Relaxed crystal structures

CaMg7V8O16 (P-1), relaxed in HSE06:
{"group": "P-1", "cell": {"a": 6.79, "b": 6.792, "c": 7.971, "alpha": 75.17, "beta": 65.62, "gamma": 71.88}, "sites": [["Ca", "1a", 0, 0, 0], ["Mg", "1h", 0.5, 0.5, 0.5], ["Mg", "2i", 0.1272, 0.8726, 0.6207], ["Mg", "2i", 0.2525, 0.7491, 0.2519], ["Mg", "2i", 0.3795, 0.6209, 0.873], ["V", "2i", 0.0698, 0.428, 0.8135], ["V", "2i", 0.1827, 0.319, 0.428], ["V", "2i", 0.3107, 0.1882, 0.0665], ["V", "2i", 0.4353, 0.0663, 0.6814], ["O", "2i", 0.0426, 0.7077, 0.8931], ["O", "2i", 0.0904, 0.159, 0.7021], ["O", "2i", 0.1673, 0.5943, 0.5283], ["O", "2i", 0.2142, 0.0249, 0.3474], ["O", "2i", 0.2839, 0.4808, 0.1481], ["O", "2i", 0.3561, 0.8975, 0.9681], ["O", "2i", 0.416, 0.3452, 0.777], ["O", "2i", 0.465, 0.7744, 0.6002]]}

Mg7GaV8O16 (P-1), relaxed in HSE06:
{"group": "P-1", "cell": {"a": 6.768, "b": 6.79, "c": 7.913, "alpha": 75.28, "beta": 65.92, "gamma": 71.71}, "sites": [["Mg", "1a", 0, 0, 0], ["Mg", "2i", 0.1223, 0.8772, 0.626], ["Mg", "2i", 0.2492, 0.7496, 0.25], ["Mg", "2i", 0.3736, 0.6266, 0.8767], ["Ga", "1h", 0.5, 0.5, 0.5], ["V", "2i", 0.0549, 0.4429, 0.8095], ["V", "2i", 0.1966, 0.3061, 0.4432], ["V", "2i", 0.3073, 0.1897, 0.0623], ["V", "2i", 0.4405, 0.0609, 0.6941], ["O", "2i", 0.04, 0.7216, 0.9039], ["O", "2i", 0.0878, 0.1506, 0.7266], ["O", "2i", 0.1471, 0.6049, 0.5275], ["O", "2i", 0.2111, 0.0263, 0.3472], ["O", "2i", 0.2917, 0.4704, 0.1559], ["O", "2i", 0.3382, 0.8999, 0.976], ["O", "2i", 0.406, 0.3491, 0.7837], ["O", "2i", 0.4536, 0.791, 0.5992]]}

Mg7PtV8O16 (P-1), relaxed in HSE06:
{"group": "P-1", "cell": {"a": 6.834, "b": 6.834, "c": 7.912, "alpha": 73.21, "beta": 64.98, "gamma": 72.58}, "sites": [["Mg", "1a", 0, 0, 0], ["Mg", "2i", 0.1247, 0.8731, 0.6235], ["Mg", "2i", 0.2422, 0.7489, 0.256], ["Mg", "2i", 0.3718, 0.6357, 0.8768], ["Pt", "1h", 0.5, 0.5, 0.5], ["V", "2i", 0.0524, 0.4492, 0.8093], ["V", "2i", 0.2187, 0.3231, 0.4502], ["V", "2i", 0.3079, 0.1914, 0.0702], ["V", "2i", 0.4387, 0.0936, 0.6822], ["O", "2i", 0.0366, 0.7245, 0.9018], ["O", "2i", 0.085, 0.6231, 0.5352], ["O", "2i", 0.0931, 0.1598, 0.7284], ["O", "2i", 0.2219, 0.0158, 0.349], ["O", "2i", 0.2927, 0.4744, 0.1578], ["O", "2i", 0.3397, 0.9143, 0.9731], ["O", "2i", 0.4063, 0.3625, 0.785], ["O", "2i", 0.4512, 0.8338, 0.6212]]}

Mg7FeV8O16 (P-1), relaxed in HSE06:
{"group": "P-1", "cell": {"a": 6.752, "b": 6.76, "c": 7.894, "alpha": 75.02, "beta": 65.58, "gamma": 71.74}, "sites": [["Mg", "1a", 0, 0, 0], ["Mg", "2i", 0.1246, 0.8751, 0.6248], ["Mg", "2i", 0.2478, 0.7498, 0.2503], ["Mg", "2i", 0.3747, 0.6274, 0.8756], ["Fe", "1h", 0.5, 0.5, 0.5], ["V", "2i", 0.0585, 0.4434, 0.8069], ["V", "2i", 0.1952, 0.3075, 0.4425], ["V", "2i", 0.3078, 0.1915, 0.0592], ["V", "2i", 0.4417, 0.0625, 0.6917], ["O", "2i", 0.0397, 0.7208, 0.9049], ["O", "2i", 0.0892, 0.1503, 0.7261], ["O", "2i", 0.1507, 0.6048, 0.5252], ["O", "2i", 0.2109, 0.0276, 0.3455], ["O", "2i", 0.2899, 0.4713, 0.1543], ["O", "2i", 0.3392, 0.9004, 0.9751], ["O", "2i", 0.4114, 0.3531, 0.7767], ["O", "2i", 0.4551, 0.7883, 0.5999]]}

Mg7GaV8O16 (P-1), relaxed in r2SCAN:
{"group": "P-1", "cell": {"a": 6.759, "b": 6.789, "c": 8.02, "alpha": 65.58, "beta": 74.73, "gamma": 71.32}, "sites": [["Mg", "1a", 0, 0, 0], ["Mg", "2i", 0.1245, 0.8771, 0.3741], ["Mg", "2i", 0.2551, 0.7488, 0.7476], ["Mg", "2i", 0.37, 0.6277, 0.1229], ["Ga", "1h", 0.5, 0.5, 0.5], ["V", "2i", 0.0854, 0.4291, 0.6874], ["V", "2i", 0.1819, 0.3125, 0.075], ["V", "2i", 0.3051, 0.2034, 0.4421], ["V", "2i", 0.4385, 0.0643, 0.8119], ["O", "2i", 0.0191, 0.217, 0.352], ["O", "2i", 0.0917, 0.6664, 0.027], ["O", "2i", 0.1565, 0.0817, 0.7258], ["O", "2i", 0.1862, 0.5546, 0.3863], ["O", "2i", 0.2773, 0.9652, 0.0962], ["O", "2i", 0.3418, 0.4008, 0.8156], ["O", "2i", 0.3916, 0.8768, 0.4659], ["O", "2i", 0.469, 0.2877, 0.1597]]}

AgMg7V8O16 (P-1), relaxed in r2SCAN:
{"group": "P-1", "cell": {"a": 6.771, "b": 6.813, "c": 7.88, "alpha": 75.72, "beta": 66.2, "gamma": 71.92}, "sites": [["Ag", "1a", 0, 0, 0], ["Mg", "1h", 0.5, 0.5, 0.5], ["Mg", "2i", 0.1266, 0.873, 0.6249], ["Mg", "2i", 0.249, 0.7549, 0.2469], ["Mg", "2i", 0.3763, 0.6252, 0.8748], ["V", "2i", 0.0668, 0.4264, 0.8082], ["V", "2i", 0.187, 0.318, 0.4253], ["V", "2i", 0.2997, 0.1933, 0.0582], ["V", "2i", 0.4396, 0.0608, 0.6864], ["O", "2i", 0.05, 0.6922, 0.8904], ["O", "2i", 0.1016, 0.1583, 0.6906], ["O", "2i", 0.1648, 0.596, 0.5243], ["O", "2i", 0.2124, 0.028, 0.3431], ["O", "2i", 0.2837, 0.4827, 0.1472], ["O", "2i", 0.374, 0.8916, 0.9675], ["O", "2i", 0.4145, 0.3461, 0.772], ["O", "2i", 0.4656, 0.7752, 0.5994]]}

Mg7V9O16 (P-1), relaxed in HSE06:
{"group": "P-1", "cell": {"a": 6.755, "b": 6.747, "c": 7.925, "alpha": 75.12, "beta": 65.45, "gamma": 71.53}, "sites": [["Mg", "1a", 0, 0, 0], ["Mg", "2i", 0.1246, 0.8758, 0.6254], ["Mg", "2i", 0.2497, 0.7493, 0.2491], ["Mg", "2i", 0.3748, 0.6256, 0.876], ["V", "1h", 0.5, 0.5, 0.5], ["V", "2i", 0.0602, 0.4429, 0.8069], ["V", "2i", 0.1922, 0.3059, 0.4418], ["V", "2i", 0.3072, 0.1904, 0.0612], ["V", "2i", 0.4422, 0.0615, 0.6914], ["O", "2i", 0.0403, 0.721, 0.9047], ["O", "2i", 0.0894, 0.1499, 0.7254], ["O", "2i", 0.1562, 0.6024, 0.5242], ["O", "2i", 0.2096, 0.0265, 0.3465], ["O", "2i", 0.289, 0.4711, 0.1554], ["O", "2i", 0.339, 0.9002, 0.9742], ["O", "2i", 0.4101, 0.349, 0.7826], ["O", "2i", 0.4582, 0.7833, 0.5983]]}

Mg7ZnV8O16 (P-1), relaxed in HSE06:
{"group": "P-1", "cell": {"a": 6.745, "b": 6.757, "c": 7.89, "alpha": 75.26, "beta": 65.78, "gamma": 71.44}, "sites": [["Zn", "1a", 0, 0, 0], ["Mg", "1h", 0.5, 0.5, 0.5], ["Mg", "2i", 0.1252, 0.8749, 0.6248], ["Mg", "2i", 0.2498, 0.7507, 0.2498], ["Mg", "2i", 0.3747, 0.6251, 0.8749], ["V", "2i", 0.0681, 0.4308, 0.8161], ["V", "2i", 0.1829, 0.3183, 0.4307], ["V", "2i", 0.3153, 0.1844, 0.0671], ["V", "2i", 0.4334, 0.0673, 0.6822], ["O", "2i", 0.0368, 0.7221, 0.8986], ["O", "2i", 0.0862, 0.1549, 0.7159], ["O", "2i", 0.1659, 0.5959, 0.5292], ["O", "2i", 0.2139, 0.0246, 0.3495], ["O", "2i", 0.2857, 0.4773, 0.1492], ["O", "2i", 0.3373, 0.9037, 0.97], ["O", "2i", 0.4158, 0.3458, 0.7793], ["O", "2i", 0.464, 0.7741, 0.6005]]}

Mg7TiV8O16 (P-1), relaxed in HSE06:
{"group": "P-1", "cell": {"a": 6.736, "b": 6.753, "c": 7.963, "alpha": 65, "beta": 89.15, "gamma": 71.92}, "sites": [["Mg", "1a", 0, 0, 0], ["Mg", "2i", 0.1222, 0.2516, 0.6268], ["Mg", "2i", 0.25, 0.5018, 0.2477], ["Mg", "2i", 0.3741, 0.748, 0.8774], ["Ti", "1f", 0.5, 0, 0.5], ["V", "2i", 0.0677, 0.1256, 0.3129], ["V", "2i", 0.1897, 0.3712, 0.936], ["V", "2i", 0.3073, 0.6343, 0.5582], ["V", "2i", 0.44, 0.8754, 0.1904], ["O", "2i", 0.0245, 0.5604, 0.6526], ["O", "2i", 0.0981, 0.69, 0.9702], ["O", "2i", 0.1507, 0.8121, 0.2752], ["O", "2i", 0.2167, 0.9424, 0.601], ["O", "2i", 0.2777, 0.0559, 0.9042], ["O", "2i", 0.3462, 0.2015, 0.21], ["O", "2i", 0.3959, 0.3196, 0.5273], ["O", "2i", 0.4732, 0.4427, 0.8421]]}

Mg7CoV8O16 (P-1), relaxed in HSE06:
{"group": "P-1", "cell": {"a": 6.73, "b": 6.737, "c": 7.992, "alpha": 65.41, "beta": 74.55, "gamma": 70.87}, "sites": [["Mg", "1a", 0, 0, 0], ["Mg", "2i", 0.125, 0.875, 0.3749], ["Mg", "2i", 0.2505, 0.7497, 0.7501], ["Mg", "2i", 0.3747, 0.6251, 0.125], ["Co", "1h", 0.5, 0.5, 0.5], ["V", "2i", 0.065, 0.437, 0.6879], ["V", "2i", 0.1866, 0.3124, 0.0643], ["V", "2i", 0.3114, 0.1902, 0.4382], ["V", "2i", 0.4374, 0.0634, 0.8123], ["O", "2i", 0.0269, 0.2111, 0.3477], ["O", "2i", 0.097, 0.6645, 0.028], ["O", "2i", 0.1531, 0.0858, 0.7221], ["O", "2i", 0.2184, 0.5411, 0.4008], ["O", "2i", 0.2779, 0.9612, 0.0967], ["O", "2i", 0.3471, 0.4128, 0.7829], ["O", "2i", 0.4008, 0.8394, 0.4718], ["O", "2i", 0.4722, 0.2884, 0.1543]]}

Mg7PdV8O16 (P-1), relaxed in HSE06:
{"group": "P-1", "cell": {"a": 6.783, "b": 8.019, "c": 13.04, "alpha": 92.73, "beta": 101.03, "gamma": 114.86}, "sites": [["Mg", "1a", 0, 0, 0], ["Mg", "1f", 0.5, 0, 0.5], ["Mg", "2i", 0.0611, 0.3722, 0.9366], ["Mg", "2i", 0.1237, 0.7473, 0.8706], ["Mg", "2i", 0.1877, 0.1254, 0.8121], ["Mg", "2i", 0.3173, 0.8786, 0.6875], ["Mg", "2i", 0.3753, 0.2551, 0.6273], ["Mg", "2i", 0.4351, 0.6262, 0.5654], ["Pd", "2i", 0.2783, 0.4917, 0.773], ["V", "2i", 0.0284, 0.6867, 0.4628], ["V", "2i", 0.0958, 0.0761, 0.409], ["V", "2i", 0.1427, 0.4362, 0.3488], ["V", "2i", 0.2147, 0.8109, 0.2842], ["V", "2i", 0.2811, 0.1839, 0.2197], ["V", "2i", 0.3498, 0.5612, 0.1529], ["V", "2i", 0.3996, 0.9174, 0.0906], ["V", "2i", 0.479, 0.3184, 0.0503], ["O", "2i", 0.0248, 0.8404, 0.7353], ["O", "2i", 0.0694, 0.191, 0.6654], ["O", "2i", 0.0779, 0.527, 0.2097], ["O", "2i", 0.098, 0.898, 0.1385], ["O", "2i", 0.1394, 0.6066, 0.6031], ["O", "2i", 0.1633, 0.2751, 0.079], ["O", "2i", 0.2145, 0.9729, 0.5473], ["O", "2i", 0.2231, 0.6427, 0.0044], ["O", "2i", 0.2715, 0.3566, 0.4886], ["O", "2i", 0.2936, 0.0371, 0.9566], ["O", "2i", 0.3338, 0.7169, 0.424], ["O", "2i", 0.3694, 0.3878, 0.9164], ["O", "2i", 0.3992, 0.0979, 0.3624], ["O", "2i", 0.414, 0.4582, 0.3095], ["O", "2i", 0.4339, 0.8186, 0.834], ["O", "2i", 0.4767, 0.1608, 0.7632]]}

Mg7InV8O16 (P-1), relaxed in HSE06:
{"group": "P-1", "cell": {"a": 6.815, "b": 6.816, "c": 8.016, "alpha": 65.26, "beta": 75.39, "gamma": 72.14}, "sites": [["Mg", "1a", 0, 0, 0], ["Mg", "2i", 0.1196, 0.8796, 0.3726], ["Mg", "2i", 0.2506, 0.7523, 0.7517], ["Mg", "2i", 0.3704, 0.6275, 0.1194], ["In", "1h", 0.5, 0.5, 0.5], ["V", "2i", 0.0765, 0.4272, 0.6941], ["V", "2i", 0.1856, 0.3104, 0.0769], ["V", "2i", 0.3033, 0.1977, 0.4376], ["V", "2i", 0.441, 0.0564, 0.8206], ["O", "2i", 0.0162, 0.2169, 0.3522], ["O", "2i", 0.0941, 0.6641, 0.0259], ["O", "2i", 0.1558, 0.0834, 0.7258], ["O", "2i", 0.1991, 0.5479, 0.3911], ["O", "2i", 0.2721, 0.9645, 0.0981], ["O", "2i", 0.3474, 0.4018, 0.8059], ["O", "2i", 0.3962, 0.8646, 0.4659], ["O", "2i", 0.4743, 0.2874, 0.157]]}

Mg7CdV8O16 (P-1), relaxed in HSE06:
{"group": "P-1", "cell": {"a": 6.793, "b": 6.799, "c": 7.968, "alpha": 75.18, "beta": 65.69, "gamma": 71.75}, "sites": [["Mg", "1a", 0, 0, 0], ["Mg", "2i", 0.1216, 0.8782, 0.6267], ["Mg", "2i", 0.2482, 0.7498, 0.2488], ["Mg", "2i", 0.3729, 0.627, 0.8787], ["Cd", "1h", 0.5, 0.5, 0.5], ["V", "2i", 0.0636, 0.4335, 0.8194], ["V", "2i", 0.1901, 0.3105, 0.4334], ["V", "2i", 0.3172, 0.1802, 0.0732], ["V", "2i", 0.4297, 0.0724, 0.6875], ["O", "2i", 0.0351, 0.7259, 0.8993], ["O", "2i", 0.0839, 0.1549, 0.7229], ["O", "2i", 0.1451, 0.6019, 0.5316], ["O", "2i", 0.216, 0.0185, 0.3521], ["O", "2i", 0.2863, 0.4745, 0.1528], ["O", "2i", 0.3326, 0.9054, 0.9721], ["O", "2i", 0.409, 0.3416, 0.7988], ["O", "2i", 0.4571, 0.7924, 0.6073]]}

Mg7GaV8O16 (P-1), relaxed in r2SCANh:
{"group": "P-1", "cell": {"a": 6.762, "b": 6.782, "c": 7.892, "alpha": 75.32, "beta": 65.98, "gamma": 71.6}, "sites": [["Mg", "1a", 0, 0, 0], ["Mg", "2i", 0.1222, 0.8772, 0.626], ["Mg", "2i", 0.2492, 0.7496, 0.2501], ["Mg", "2i", 0.3736, 0.6266, 0.8766], ["Ga", "1h", 0.5, 0.5, 0.5], ["V", "2i", 0.0547, 0.443, 0.8093], ["V", "2i", 0.1967, 0.3059, 0.4434], ["V", "2i", 0.3072, 0.1899, 0.062], ["V", "2i", 0.4406, 0.0606, 0.6942], ["O", "2i", 0.0405, 0.7219, 0.9038], ["O", "2i", 0.0875, 0.1502, 0.7269], ["O", "2i", 0.1477, 0.6052, 0.5273], ["O", "2i", 0.2106, 0.026, 0.3474], ["O", "2i", 0.2922, 0.4707, 0.1557], ["O", "2i", 0.3379, 0.8994, 0.9763], ["O", "2i", 0.4064, 0.3496, 0.7829], ["O", "2i", 0.4531, 0.7905, 0.5992]]}
